Relaxed structures: amorphous SiO2/HfO2 with an oxide layer of 75% Ag and 25% Ba

Each slab has the added oxide between SiO2 below and HfO2 above. Learned potentials melted, quenched and relaxed it. DFT then relaxed only its middle, for up to 12 steps.

A slab (Ag6Ba2Hf24O101Si24), relaxed in r2SCAN:
157
Lattice="10.5 0 0 0 10.5 0 0 0 29" pbc="T T F"
O 8.595 2.858 5.284
O 10.207 0.818 5.548
O 0.786 3.398 5.46
O 5.875 2.416 5.606
O 2.65 5.409 5.623
O 3.262 2.797 5.759
O 3.583 8.041 5.832
O 1.741 9.798 5.824
Si 10.053 2.413 5.886
O 4.184 0.282 6.045
Si 7.246 3.088 6.185
Si 2.167 3.931 6.164
O 9.866 8.601 6.243
Si 4.482 1.883 6.29
O 5.073 6.066 6.396
Si 3.532 6.531 6.436
O 7.477 7.368 6.434
Si 3.209 9.513 6.42
Si 0.245 10.005 6.359
O 7.181 4.684 6.468
Si 6.567 6.095 6.971
Si 8.673 8.107 7.267
O 10.048 2.59 7.497
O 7.49 2.323 7.595
O 2.063 4.099 7.798
O 4.572 2.184 7.879
O 0.291 10.341 7.949
O 2.935 6.519 7.957
O 3.147 9.309 8.022
O 8.343 9.506 8.061
Si 8.811 2.454 8.517
O 8.938 7.068 8.536
O 6.499 6.269 8.592
Si 2.335 5.307 8.869
Si 9.527 10.202 8.959
O 8.97 1.133 9.417
Si 4.741 1.667 9.403
O 8.96 3.683 9.525
O 0.972 5.723 9.627
Si 7.676 6.838 9.592
Si 3.498 9.358 9.565
O 4.593 0.067 9.65
O 6.15 2.269 9.975
O 3.386 4.939 10.038
O 4.192 8.062 10.258
O 9.941 9.448 10.299
O 2.041 9.483 10.276
O 3.59 2.209 10.437
O 7.884 5.665 10.644
O 7.435 8.103 10.577
Si 8.708 4.354 10.954
Si 0.735 9.029 11.135
Si 0.745 5.893 11.224
Si 6.212 3.022 11.421
O 5.349 4.373 11.483
O 0.459 7.468 11.493
O 10.072 4.844 11.685
Si 3.693 4.943 11.656
O 7.749 3.371 11.86
Si 4.375 7.89 11.87
Si 3.789 2.16 12.049
O 2.043 5.537 12.109
Si 7.335 8.324 12.236
O 4.32 6.342 12.332
O 5.393 1.997 12.431
O 5.71 8.553 12.424
O 0.894 9.861 12.535
O 3.315 3.595 12.642
O 3.175 8.717 12.558
O 2.977 0.968 12.725
O 7.975 9.676 12.829
O 7.722 7.005 13.082
Si 2.401 10.004 13.155
Ag 1.391 6.046 14.221
Ba 6.148 5.242 14.35
Ag 9.373 10.048 14.395
Ag 9.191 7.087 14.528
Ag 6.603 10.107 14.573
O 2.595 9.987 14.727
Ag 4.124 8.434 15.2
Ag 1.238 8.468 15.433
Ba 3.427 1.835 15.619
O 0.114 0.072 15.964
O 0.119 6.691 15.974
O 5.333 6.896 15.972
O 5.355 0.019 16.203
O 5.356 3.539 16.155
O 1.673 2.171 17.631
O 9.152 8.724 17.833
Hf 0.005 10.335 17.844
O 9.22 5.027 17.884
O 1.215 5.157 17.904
O 3.813 5.212 17.874
Hf 4.959 6.943 17.882
O 1.154 8.564 17.86
O 3.785 8.708 17.867
O 9.486 1.73 17.978
Hf 10.485 6.846 18.036
O 4.348 1.708 18.088
Hf 5.207 3.691 18.064
Hf 5.183 10.237 18.116
Hf 0.224 3.435 18.294
O 6.319 5.546 18.486
O 6.263 8.366 18.565
O 6.922 0.205 19.026
O 6.929 3.178 19.037
O 1.513 0.079 19.31
Hf 2.737 1.75 19.39
Hf 7.987 5.026 19.398
Hf 2.489 8.702 19.431
Hf 7.987 8.826 19.408
Hf 8.177 1.676 19.468
Hf 2.564 5.246 19.481
O 1.312 6.926 19.684
O 1.462 3.424 19.843
O 8.937 6.923 19.759
O 4.006 3.53 19.895
O 3.903 6.955 19.874
O 3.976 10.396 19.909
O 9.29 10.397 19.921
O 9.314 3.452 19.954
O 2.811 1.693 21.567
O 8.062 1.699 21.561
O 2.808 5.197 21.565
O 8.056 5.199 21.562
O 2.81 8.697 21.568
O 8.059 8.691 21.564
O 0.087 1.692 21.763
O 5.339 1.693 21.754
O 0.085 5.193 21.767
O 5.335 5.193 21.755
O 0.087 8.687 21.766
O 5.337 8.694 21.756
Hf 4.221 3.442 22.046
Hf 9.473 3.442 22.049
Hf 4.221 6.943 22.044
Hf 4.22 10.444 22.049
Hf 9.474 10.44 22.048
Hf 9.471 6.94 22.055
Hf 6.808 1.693 23.144
Hf 6.805 5.192 23.146
Hf 6.806 8.692 23.147
Hf 1.558 1.691 23.152
Hf 1.559 5.191 23.153
Hf 1.558 8.69 23.155
O 2.851 3.442 23.518
O 8.099 3.445 23.517
O 2.854 6.943 23.521
O 8.1 6.942 23.526
O 2.852 10.445 23.524
O 8.1 10.446 23.515
O 0.41 3.441 23.579
O 5.658 3.443 23.572
O 0.412 6.94 23.585
O 5.659 6.943 23.57
O 0.41 10.439 23.578
O 5.66 10.444 23.573

A slab (Ag6Ba2Hf24O101Si24), relaxed in r2SCAN:
157
Lattice="10.5 0 0 0 10.5 0 0 0 29" pbc="T T F"
O 2.804 2.815 5.496
O 8.186 3.61 5.477
O 5.684 2.677 5.643
O 4.209 0.537 5.706
O 9.304 6.249 5.733
O 0.268 4.088 5.817
O 7.726 0.898 5.861
O 0.856 7.983 5.918
Si 4.201 2.12 6.069
O 6.186 9.282 6.139
Si 7.235 2.443 6.151
Si 9.264 4.665 6.15
O 3.549 8.567 6.226
O 8.827 8.846 6.16
Si 1.425 3.113 6.387
Si 9.853 7.605 6.47
Si 4.667 9.713 6.527
Si 7.643 9.903 6.552
O 0.707 1.694 6.781
Si 2.077 8.446 6.902
O 1.689 9.894 7.506
O 4.124 2.274 7.674
O 8.797 4.752 7.705
O 7.365 2.613 7.774
O 1.978 3.761 7.772
Si 0.971 0.713 8.064
O 2.145 7.383 8.134
O 10.065 7.369 8.096
O 4.688 10.034 8.116
O 7.71 10.076 8.163
Si 2.926 2.761 8.641
Si 7.881 3.848 8.691
O 10.11 0.345 8.827
O 5.249 7.337 8.909
O 1.993 1.491 9.071
O 6.628 4.875 9.058
Si 0.854 7.152 9.099
Si 4.962 8.92 9.329
Si 8.721 10.313 9.425
Si 5.943 6.132 9.821
O 3.607 3.467 9.877
O 8.652 3.332 9.97
O 0.853 5.781 10.005
O 0.86 8.339 10.234
O 8.752 8.882 10.182
O 6.241 9.384 10.19
O 3.779 8.95 10.442
O 8.395 0.849 10.641
O 6.301 2.323 10.733
O 7.087 6.881 10.694
O 4.813 5.551 10.854
Si 7.375 8.461 10.92
Si 7.907 2.333 11.017
Si 3.901 4.277 11.225
O 3.991 0.872 11.448
Si 1.117 5.487 11.609
Si 1.016 8.412 11.847
Si 3.685 9.803 11.835
Si 5.24 1.83 11.879
O 2.467 4.633 11.86
O 4.54 3.255 12.318
O 10.472 4.59 12.319
O 1.446 6.907 12.325
O 2.124 9.537 12.277
O 8.271 3.035 12.428
O 7.306 8.827 12.451
O 10.203 8.717 12.702
O 6.133 1.132 12.996
O 4.57 9.44 13.127
Si 9.241 4.079 13.299
O 8.439 5.386 13.792
Hf 6.513 9.829 13.934
O 9.515 0.26 14.134
Si 9.795 9.169 14.218
Ba 1.962 2.495 14.384
Ag 6.651 3.174 14.376
O 9.751 3.113 14.492
O 8.377 8.506 14.662
O 5.767 5.356 14.784
Hf 7.285 6.704 14.884
O 5.838 8.249 15.001
O 4.563 2.571 15.297
O 2.618 4.778 15.288
O 0.441 8.811 15.327
O 6.942 0.779 15.522
Ba 3.236 8.23 15.49
Hf 9.096 1.363 15.769
Hf 4.408 4.584 16
O 0.531 1.495 16.42
Ag 1.027 5.614 16.411
Ag 8.393 4.564 16.743
O 7.811 6.55 16.71
Hf 5.441 1.477 16.891
Ag 6.322 8.832 17.022
O 4.181 0.002 17.078
O 4.406 6.362 17.107
O 9.085 10.226 17.173
O 8.903 2.686 17.268
Hf 0.07 8.809 17.405
O 10.251 6.887 17.502
O 4.688 3.306 17.644
O 1.919 9.112 17.87
Hf 0.246 2.328 18.232
O 1.566 3.871 18.238
O 6.785 1.026 18.327
O 1.922 1.384 18.867
Hf 5.128 6.685 18.924
Hf 8.527 6.679 18.881
Hf 3.223 10.247 18.939
O 6.784 5.653 18.967
O 7.044 8.408 18.959
Hf 8.109 10.246 19.045
Hf 3.246 3.156 19.084
Ag 7.166 3.326 19.079
Ag 1.482 6.041 19.305
O 9.594 8.604 19.336
O 9.559 1.27 19.499
O 4.329 1.444 19.503
O 4.105 5.036 19.548
O 9.579 5.138 19.519
O 4.266 8.522 19.467
O 2.981 3.239 21.137
O 8.232 3.247 21.141
O 2.986 6.745 21.137
O 8.234 6.743 21.142
O 8.236 10.244 21.141
O 2.984 10.25 21.141
O 0.26 3.245 21.337
O 5.51 3.242 21.334
O 0.262 6.743 21.331
O 5.512 6.745 21.338
O 0.262 10.243 21.339
O 5.514 10.244 21.332
Hf 4.395 1.492 21.625
Hf 9.648 1.493 21.625
Hf 4.399 4.993 21.62
Hf 9.646 4.994 21.625
Hf 4.4 8.495 21.622
Hf 9.648 8.493 21.625
Hf 1.733 3.242 22.724
Hf 6.98 3.243 22.725
Hf 1.734 6.742 22.72
Hf 6.984 6.743 22.728
Hf 1.734 10.243 22.726
Hf 6.983 10.243 22.725
O 3.026 1.495 23.1
O 8.275 1.496 23.096
O 3.028 4.992 23.091
O 5.836 4.993 23.149
O 8.277 4.995 23.1
O 3.028 8.495 23.092
O 8.278 8.493 23.098
O 0.585 1.494 23.152
O 5.834 1.493 23.151
O 0.587 4.996 23.15
O 0.587 8.491 23.151
O 5.837 8.497 23.153

A slab (Ag6Ba2Hf24O101Si24), relaxed in r2SCAN:
157
Lattice="10.5 0 0 0 10.5 0 0 0 29" pbc="T T F"
O 7.322 1.73 5.373
O 6.641 9.567 5.453
O 9.236 10.458 5.482
O 7.495 7.1 5.639
O 0.609 8.67 5.598
O 7.77 4.581 5.691
O 1.306 0.767 5.842
Si 7.697 0.242 5.925
O 10.034 6.24 5.904
O 4.83 7.526 6.041
O 2.22 6.694 6.098
Si 0.179 10.134 6.136
Si 6.352 8.117 6.185
O 3.028 2.708 6.312
Si 7.357 3.101 6.28
Si 8.454 5.959 6.281
O 4.219 4.967 6.401
Si 0.727 7.261 6.399
Si 3.73 6.478 6.665
O 5.844 3.1 6.897
Si 1.938 1.7 7.014
Si 4.263 3.494 7.068
O 8.655 2.882 7.208
O 7.672 0.173 7.56
O 0.671 2.4 7.815
O 6.643 8.289 7.768
O 0.143 10.117 7.767
O 8.443 6.073 7.914
O 0.541 7.594 7.999
O 2.887 0.908 8.1
O 3.634 6.554 8.263
Si 9.725 2.888 8.396
Si 7.491 9.409 8.568
O 3.903 3.24 8.66
Si 0.024 8.908 8.847
O 10.012 4.357 9.03
O 8.891 8.77 9.13
Si 3.43 1.868 9.38
Si 8.86 5.461 9.397
O 9.304 1.866 9.614
Si 3.44 6.449 9.812
O 6.694 9.837 9.947
O 4.585 0.931 9.973
O 2.513 5.157 10.039
O 0.765 9.367 10.143
O 7.537 5.208 10.226
O 2.767 7.819 10.354
O 2.612 2.56 10.65
O 9.877 6.083 10.616
O 4.808 6.276 10.687
Si 5.486 10.46 10.865
Si 9.558 1.871 11.229
Si 2.545 4.096 11.255
O 4.683 9.204 11.492
O 0.378 0.989 11.618
O 9.52 3.431 11.638
Si 0.64 9.87 11.679
Si 10.159 4.925 11.82
Si 3.257 8.473 11.757
Ba 7.819 7.432 11.959
O 8.4 1.168 12.104
O 1.206 4.481 12.078
O 5.95 0.776 12.163
Ag 7.006 4.165 12.189
O 3.772 4.501 12.268
Si 4.559 5.958 12.295
O 2.154 9.552 12.274
O 9.988 9.036 12.394
O 3.518 7.196 12.747
Si 7.149 1.268 13.139
O 9.477 5.653 13.071
O 5.866 6.05 13.168
Ag 0.786 7.099 13.282
O 6.947 2.664 13.885
O 7.313 0.276 14.437
Ag 9.448 9.916 14.368
Ag 9.182 4.413 14.847
Ag 5.73 9.47 14.989
Ag 3.478 0.613 15.149
O 1.858 7.522 15.112
O 4.882 2.224 15.767
Hf 6.89 2.015 16.029
O 10.05 6.418 15.979
Si 0.593 7.678 16.047
O 4.01 8.997 16.055
O 8.757 2.848 16.197
O 10.245 9.074 16.179
Ba 4.042 6.327 16.266
O 6.309 3.446 17.429
O 5.908 0.7 17.584
O 8.418 0.719 17.58
O 3.355 4.143 17.552
O 1.067 7.529 17.634
O 3.247 0.812 17.664
O 0.59 4.165 17.741
O 5.768 7.949 17.697
O 0.425 0.847 17.84
Hf 4.4 2.517 17.825
Hf 4.565 9.639 17.865
Hf 9.694 2.557 18.04
Hf 9.961 5.932 17.955
Hf 9.679 9.641 18.114
O 8.589 4.628 18.342
O 8.758 7.572 18.261
Hf 1.877 0.802 19.24
Hf 2.044 4.249 19.185
Hf 6.984 7.844 19.238
O 3.047 9.319 19.174
Hf 7.113 0.751 19.283
Hf 6.948 4.091 19.271
O 3.075 6.074 19.252
Hf 1.98 7.649 19.423
O 8.268 2.429 19.495
O 3.03 2.497 19.488
O 8.232 9.599 19.542
O 5.667 2.451 19.696
O 0.48 6.03 19.743
O 6.219 5.961 19.669
O 0.504 9.474 19.686
O 5.723 9.565 19.724
O 0.525 2.503 19.752
O 1.673 0.739 21.408
O 6.922 0.74 21.398
O 1.672 4.237 21.405
O 6.92 4.242 21.398
O 1.673 7.743 21.404
O 6.921 7.739 21.396
O 4.394 0.743 21.591
O 9.647 0.74 21.598
O 4.391 4.24 21.59
O 9.646 4.242 21.598
O 4.395 7.741 21.598
O 9.644 7.743 21.592
Hf 0.262 2.491 21.89
Hf 5.511 2.492 21.877
Hf 0.258 5.994 21.883
Hf 5.508 5.99 21.879
Hf 0.263 9.491 21.889
Hf 5.511 9.492 21.877
Hf 2.929 0.74 22.989
Hf 8.175 0.739 22.984
Hf 2.924 4.239 22.988
Hf 8.172 4.24 22.984
Hf 2.924 7.74 22.988
Hf 8.172 7.74 22.983
O 1.63 2.492 23.365
O 4.074 2.491 23.407
O 6.878 2.493 23.351
O 9.319 2.49 23.41
O 1.627 5.995 23.356
O 4.069 5.987 23.408
O 6.874 5.991 23.355
O 9.317 5.993 23.407
O 1.633 9.49 23.363
O 4.075 9.494 23.407
O 6.879 9.492 23.352
O 9.321 9.488 23.411

A slab (Ag6Ba2Hf24O101Si24), relaxed in r2SCAN:
157
Lattice="10.5 0 0 0 10.5 0 0 0 29" pbc="T T F"
O 2.17 0.05 5.346
O 9.89 1.242 5.306
O 4.675 0.869 5.372
O 7.197 1.579 5.549
O 4.207 8.718 5.708
O 5.341 3.475 5.827
Si 0.76 0.581 5.999
Si 3.661 10.243 5.976
Si 5.706 1.906 6.091
O 4.379 6.017 6.086
O 2.787 3.875 6.188
Si 8.631 1.666 6.299
Si 4.265 4.461 6.541
Si 4.683 7.5 6.698
O 0.191 9.733 6.706
O 1.183 1.843 6.924
O 8.65 3.185 6.888
O 0.354 4.46 6.857
O 6.298 7.531 6.96
Si 1.56 3.396 7.136
O 8.454 5.859 7.263
O 8.646 0.603 7.541
Si 9.352 4.511 7.492
O 3.704 10.429 7.602
O 5.608 1.663 7.708
Si 7.62 7.162 7.847
O 8.622 8.437 7.844
Si 9.533 9.768 7.848
O 3.813 7.754 8.054
O 4.452 4.374 8.165
Si 4.726 0.668 8.632
O 2.054 3.38 8.681
O 9.582 4.357 9.088
O 5.65 9.875 9.181
Si 3.252 4.332 9.267
O 10.344 9.843 9.302
O 6.93 7.333 9.351
Si 3.268 7.364 9.488
O 2.752 5.846 9.573
O 1.998 8.303 9.618
O 3.841 1.243 9.824
Si 5.958 8.492 10.021
Si 0.933 9.228 10.366
O 4.544 7.722 10.47
O 3.882 3.786 10.599
Si 9.004 4.377 10.638
O 9.311 2.846 11.091
O 7.408 4.553 11.112
O 1.908 10.352 11.117
Si 3.3 0.709 11.267
O 9.78 5.628 11.319
O 7.205 1.092 11.397
O 0.166 8.211 11.375
O 6.63 8.983 11.42
O 4.604 10.471 11.924
Si 8.456 1.913 12.12
Si 6.27 10.442 12.137
O 3.057 1.975 12.247
Si 3.733 3.459 12.164
Si 10.18 6.886 12.28
O 5.285 3.511 12.628
Si 6.785 4.185 12.616
O 2.735 4.522 12.801
Ag 5.217 7.013 12.901
O 9.441 1.045 13.009
O 0.947 6.395 13.144
Ag 9.374 9.515 13.092
O 7.764 2.994 13.174
O 9.006 7.423 13.224
O 6.734 5.416 13.641
O 6.558 10.493 13.687
Si 2.175 5.632 13.85
O 3.33 6.703 14.143
Ag 7.312 8.339 14.435
Ba 4.442 0.439 15.187
O 3.499 2.92 15.155
O 1.604 4.828 15.176
Ba 8.594 1.406 15.452
Ag 5.431 4.068 15.453
Ag 7.489 5.964 15.636
Si 2.181 3.425 15.864
Ag 4.44 6.77 15.9
O 1.07 2.234 16.024
O 5.96 8.8 16.013
O 6.252 1.995 16.087
O 2.376 3.911 17.464
O 2.212 0.012 17.75
O 7.492 0.164 17.74
O 7.56 6.898 17.654
O 10.19 0.11 17.777
O 4.947 0.175 17.849
O 7.561 3.728 17.817
O 10.283 7.148 17.836
O 2.257 7.204 17.795
O 5.028 3.72 17.941
O 10.362 3.676 17.949
O 5.034 7.016 17.933
Hf 6.243 8.956 17.943
Hf 0.943 1.756 18.027
Hf 6.265 1.919 18.068
Hf 1.011 5.46 18.177
Hf 6.336 5.345 18.348
Hf 1.054 8.861 18.259
Hf 3.606 0.148 19.344
Hf 8.814 0.123 19.33
Hf 3.624 3.655 19.35
Hf 8.861 7.12 19.314
O 2.459 1.965 19.353
Hf 8.904 3.614 19.365
Hf 3.616 7.16 19.384
O 7.734 8.815 19.427
O 7.744 1.891 19.553
O 2.444 5.366 19.577
O 2.437 8.891 19.701
O 4.96 8.89 19.733
O 10.243 1.829 19.77
O 4.942 1.895 19.805
O 7.739 5.396 19.763
O 10.266 5.439 19.802
O 10.239 8.894 19.809
O 4.962 5.396 19.883
O 3.823 0.143 21.485
O 9.073 0.14 21.478
O 3.832 3.636 21.484
O 9.083 3.63 21.48
O 3.825 7.145 21.488
O 9.076 7.14 21.48
O 1.101 0.141 21.679
O 6.351 0.139 21.68
O 1.11 3.637 21.672
O 6.359 3.638 21.672
O 1.103 7.139 21.679
O 6.351 7.14 21.681
Hf 5.238 1.89 21.967
Hf 10.488 1.889 21.964
Hf 5.243 5.387 21.968
Hf 10.494 5.385 21.963
Hf 5.236 8.891 21.973
Hf 10.488 8.89 21.965
Hf 2.571 0.141 23.069
Hf 7.824 0.138 23.065
Hf 2.575 3.637 23.066
Hf 7.827 3.635 23.063
Hf 2.574 7.14 23.07
Hf 7.826 7.138 23.065
O 3.866 1.89 23.441
O 9.117 1.884 23.438
O 3.87 5.388 23.437
O 9.121 5.384 23.431
O 3.865 8.895 23.445
O 9.117 8.89 23.435
O 1.424 1.893 23.494
O 6.676 1.891 23.493
O 1.43 5.387 23.492
O 6.682 5.386 23.493
O 1.424 8.89 23.492
O 6.677 8.889 23.495

A slab (Ag6Ba2Hf24O101Si24), relaxed in r2SCAN:
157
Lattice="10.5 0 0 0 10.5 0 0 0 29" pbc="T T F"
O 2.688 8.373 5.277
O 5.634 8.903 5.317
O 8.114 7.74 5.374
O 8.917 5.226 5.609
O 0.233 7.231 5.598
O 9.83 2.774 5.822
O 2.514 5.866 5.947
O 7.098 3.295 6.026
Si 9.237 6.753 6.037
Si 4.132 8.754 5.979
O 1.936 1.716 6.097
Si 1.753 7.309 6.124
Si 7.04 8.724 6.121
O 4.581 2.198 6.287
Si 8.638 3.799 6.322
O 4.945 4.82 6.268
O 7.721 10.191 6.34
Si 0.407 1.832 6.649
O 3.812 10.216 6.587
O 10.269 0.332 6.693
Si 5.612 3.394 6.691
Si 3.354 1.25 6.798
Si 3.883 5.871 6.842
O 4.424 7.41 6.867
Si 8.854 0.055 7.453
O 6.888 8.104 7.643
O 9.16 6.843 7.66
O 1.863 7.658 7.744
O 8.757 3.938 7.949
O 0.353 2.418 8.187
O 8.46 1.379 8.303
O 5.71 3.415 8.295
O 3.043 1.366 8.367
O 3.432 5.638 8.397
Si 8.254 7.881 8.514
O 9.001 9.326 8.497
Si 9.342 2.672 8.781
Si 2.546 6.866 9.022
O 5.997 0.767 9.237
Si 5.801 2.306 9.507
Si 3.191 1.554 9.927
O 1.304 6.282 9.894
O 7.735 7.407 9.981
O 3.429 7.809 9.998
O 4.379 2.582 10.297
O 9.61 3.078 10.327
O 6.979 2.817 10.533
O 3.446 0.113 10.631
O 1.861 2.148 10.671
Ag 7.346 10.419 10.681
O 6.882 5.273 11.277
Si 6.975 6.872 11.331
Si 1.057 6.383 11.486
O 5.41 7.285 11.598
Si 3.802 7.588 11.564
Si 9.906 3.636 11.801
Si 6.967 3.773 11.812
O 0.254 5.013 11.927
O 0.07 7.602 11.865
O 2.596 6.569 12.111
O 8.868 9.733 12.09
Si 3.491 10.447 12.232
Si 1.804 2.088 12.286
O 3.651 8.885 12.543
O 8.45 3.674 12.571
O 7.977 7.276 12.553
O 0.293 2.564 12.694
Si 9.299 8.299 12.678
O 2.064 0.557 12.799
O 5.769 3.371 12.815
O 4.656 0.905 12.854
O 3.01 2.999 12.89
Si 4.509 2.47 13.347
Ag 9.135 0.867 13.585
O 9.721 8.285 14.248
O 4.533 2.537 14.926
Ag 0.323 9.856 15.124
Ba 8.809 5.737 15.455
Ag 7.918 9.745 15.545
Ag 1.373 3.028 15.584
O 1.351 0.883 16.053
O 7.569 7.656 16.268
Ag 9.594 1.507 16.401
O 6.772 0.896 16.575
Hf 5.6 2.526 16.594
O 6.766 4.1 16.589
O 1.207 4.943 16.631
Ba 2.177 7.599 17.15
O 3.812 2.694 17.829
O 0.713 9.513 17.899
O 3.459 9.801 17.935
O 3.45 5.698 18.085
O 8.745 5.867 18.097
Hf 1.874 0.556 18.191
O 1.066 2.41 18.249
O 8.758 2.552 18.169
Hf 2.141 4.139 18.211
Hf 7.494 7.721 18.193
O 8.625 9.546 18.196
O 6.293 2.436 18.533
Hf 7.29 4.311 18.629
O 6.133 9.157 18.648
Hf 7.234 0.544 18.678
O 6.217 6.236 18.694
O 0.594 7.533 19.509
O 0.617 4.427 19.579
Hf 10.06 9.339 19.612
Hf 10.046 2.464 19.688
Hf 4.527 5.849 19.723
Hf 4.438 9.594 19.658
O 0.548 0.611 19.846
Hf 4.657 2.464 19.782
Hf 9.907 6.005 19.781
O 5.726 0.677 20.04
O 5.786 4.212 20.025
O 3.206 0.812 20.073
O 3.708 7.724 20.115
O 8.548 7.708 20.134
O 8.545 0.803 20.189
O 3.258 4.124 20.157
O 8.597 4.203 20.214
O 4.463 2.476 21.838
O 9.714 2.468 21.84
O 4.469 5.968 21.838
O 9.718 5.971 21.837
O 4.468 9.466 21.84
O 9.717 9.468 21.84
O 1.938 2.469 22.035
O 7.188 2.47 22.034
O 1.944 5.971 22.029
O 7.193 5.971 22.037
O 1.941 9.47 22.035
O 7.191 9.469 22.031
Hf 3.054 0.72 22.324
Hf 8.305 0.72 22.324
Hf 3.057 4.221 22.322
Hf 8.305 4.22 22.323
Hf 3.06 7.721 22.324
Hf 8.309 7.72 22.325
Hf 0.468 2.468 23.424
Hf 5.717 2.47 23.421
Hf 0.475 5.97 23.419
Hf 5.722 5.97 23.424
Hf 0.472 9.467 23.423
Hf 5.725 9.468 23.422
O 4.428 0.725 23.793
O 6.868 0.718 23.847
O 9.677 0.721 23.797
O 1.618 4.22 23.845
O 4.425 4.223 23.798
O 6.867 4.218 23.848
O 9.678 4.223 23.794
O 1.625 7.718 23.846
O 4.433 7.719 23.798
O 6.874 7.721 23.849
O 9.684 7.721 23.797
O 1.618 0.719 23.851

A slab (Ag6Ba2Hf24O101Si24), relaxed in r2SCAN:
157
Lattice="10.5 0 0 0 10.5 0 0 0 29" pbc="T T F"
O 8.064 9.692 5.23
O 6.904 7.275 5.471
O 8.141 2.042 5.671
O 1.685 6.778 5.741
O 9.667 7.594 5.746
O 1.143 9.414 5.735
O 4.306 6.373 5.867
Si 8.178 8.204 5.935
O 1.596 1.596 6.049
O 2.412 4.269 6.109
Si 8.206 0.493 6.225
Si 0.683 7.931 6.269
O 10.346 3.455 6.424
Si 2.838 5.842 6.395
Si 5.647 7.048 6.524
Si 0.858 0.258 6.617
O 9.749 0.4 6.739
Si 1.409 3.101 6.682
Si 8.802 3.103 6.748
O 8.108 4.556 6.923
O 6.993 0.261 7.32
O 5.395 8.51 7.253
O 7.948 8.412 7.556
O 6.148 6.028 7.672
O 0.767 7.976 7.899
O 2.857 6.079 7.989
Si 6.639 9.309 7.988
O 8.52 2.298 8.144
O 1.36 10.481 8.14
Si 7.375 5.182 8.24
O 1.627 2.932 8.269
Si 0.899 9.18 8.99
O 8.462 6 9.142
O 6.852 3.969 9.174
Si 3.263 5.54 9.499
Si 7.935 2.865 9.576
O 6.37 9.384 9.551
O 9.962 9.573 9.638
O 3.382 3.934 9.725
Si 2.197 2.818 9.796
O 4.683 6.09 10.089
O 1.853 8.81 10.23
O 1.951 5.977 10.337
O 7.102 1.795 10.423
O 2.843 1.479 10.516
O 8.904 3.798 10.521
Si 8.664 5.426 10.663
O 0.954 3.181 10.777
Si 6.646 8.99 11.081
Si 9.416 9.623 11.138
O 8.204 8.546 11.262
O 7.198 5.724 11.363
O 10.009 6.082 11.357
Si 5.611 6.227 11.444
O 8.926 0.571 11.619
O 5.681 7.861 11.638
Si 1.137 6.014 11.717
Si 1.627 8.864 11.843
Si 7.407 1.146 11.87
O 6.46 10.307 11.986
Si 2.986 1.11 12.141
O 0.069 9.228 12.196
Si 0.866 3.237 12.427
O 2.578 10.019 12.406
O 1.715 7.367 12.461
O 1.446 4.777 12.709
O 4.899 5.652 12.742
O 4.387 1.316 12.845
O 1.935 2.108 12.911
O 7.286 2.015 13.181
O 10.005 3.095 13.213
Ag 8.819 4.808 13.663
Ba 5.171 3.447 14.025
Ag 8.929 8.417 13.979
Ag 5.375 10.243 14.153
Ag 4.974 7.243 14.28
Ag 8.872 1.227 14.399
O 7.925 6.602 14.501
O 10.227 0.652 15.755
O 7.712 4.053 15.796
Ag 7.487 9.745 15.865
O 6.179 1.625 16.138
Hf 6.956 6.183 16.195
O 5.76 7.907 16.167
O 5.339 4.891 16.26
Si 7.278 2.753 16.63
Ba 10.276 4.531 16.843
O 8.603 2.213 17.393
O 8.666 6.635 17.459
Hf 10.255 0.851 17.651
O 0.936 2.534 17.847
O 1.001 6.547 17.828
O 8.948 9.62 17.771
O 3.81 6.418 17.935
O 0.985 9.658 17.915
O 6.355 9.837 17.936
O 6.456 3.101 18.034
Hf 5.248 1.12 18.058
O 6.273 6.337 18.19
Hf 10.185 8.015 18.246
O 3.865 10.159 18.244
O 3.879 2.585 18.266
Hf 4.933 4.671 18.297
Hf 4.998 8.137 18.297
O 8.804 4.485 19.261
Hf 2.129 2.964 19.415
Hf 2.314 6.332 19.38
Hf 7.775 6.187 19.503
Hf 2.267 9.721 19.459
Hf 7.736 9.778 19.452
O 8.941 1.02 19.581
Hf 7.876 2.765 19.55
O 3.443 4.618 19.629
O 3.495 8.091 19.686
O 6.27 1.139 19.831
O 8.831 7.976 19.757
O 1.444 1.049 19.937
O 1.018 4.596 19.913
O 0.972 8.076 19.93
O 6.26 8.183 19.915
O 6.286 4.601 19.982
O 2.215 2.833 21.579
O 7.471 2.83 21.587
O 2.22 6.329 21.578
O 7.47 6.323 21.583
O 2.215 9.826 21.578
O 7.465 9.832 21.585
O 4.941 2.829 21.772
O 10.191 2.833 21.783
O 4.943 6.329 21.78
O 10.192 6.333 21.775
O 4.939 9.832 21.78
O 10.185 9.829 21.77
Hf 0.801 1.079 22.059
Hf 6.056 1.081 22.07
Hf 0.806 4.583 22.064
Hf 6.057 4.578 22.067
Hf 0.805 8.083 22.06
Hf 6.053 8.08 22.067
Hf 3.467 2.829 23.163
Hf 8.719 2.83 23.173
Hf 3.467 6.328 23.166
Hf 8.72 6.329 23.168
Hf 3.464 9.829 23.165
Hf 8.719 9.829 23.167
O 2.168 1.079 23.531
O 7.421 1.083 23.546
O 2.17 4.584 23.541
O 7.422 4.579 23.545
O 2.172 8.081 23.535
O 7.424 8.079 23.537
O 4.61 1.084 23.591
O 9.863 1.075 23.587
O 4.612 4.575 23.586
O 9.865 4.584 23.591
O 4.613 8.079 23.591
O 9.866 8.082 23.588
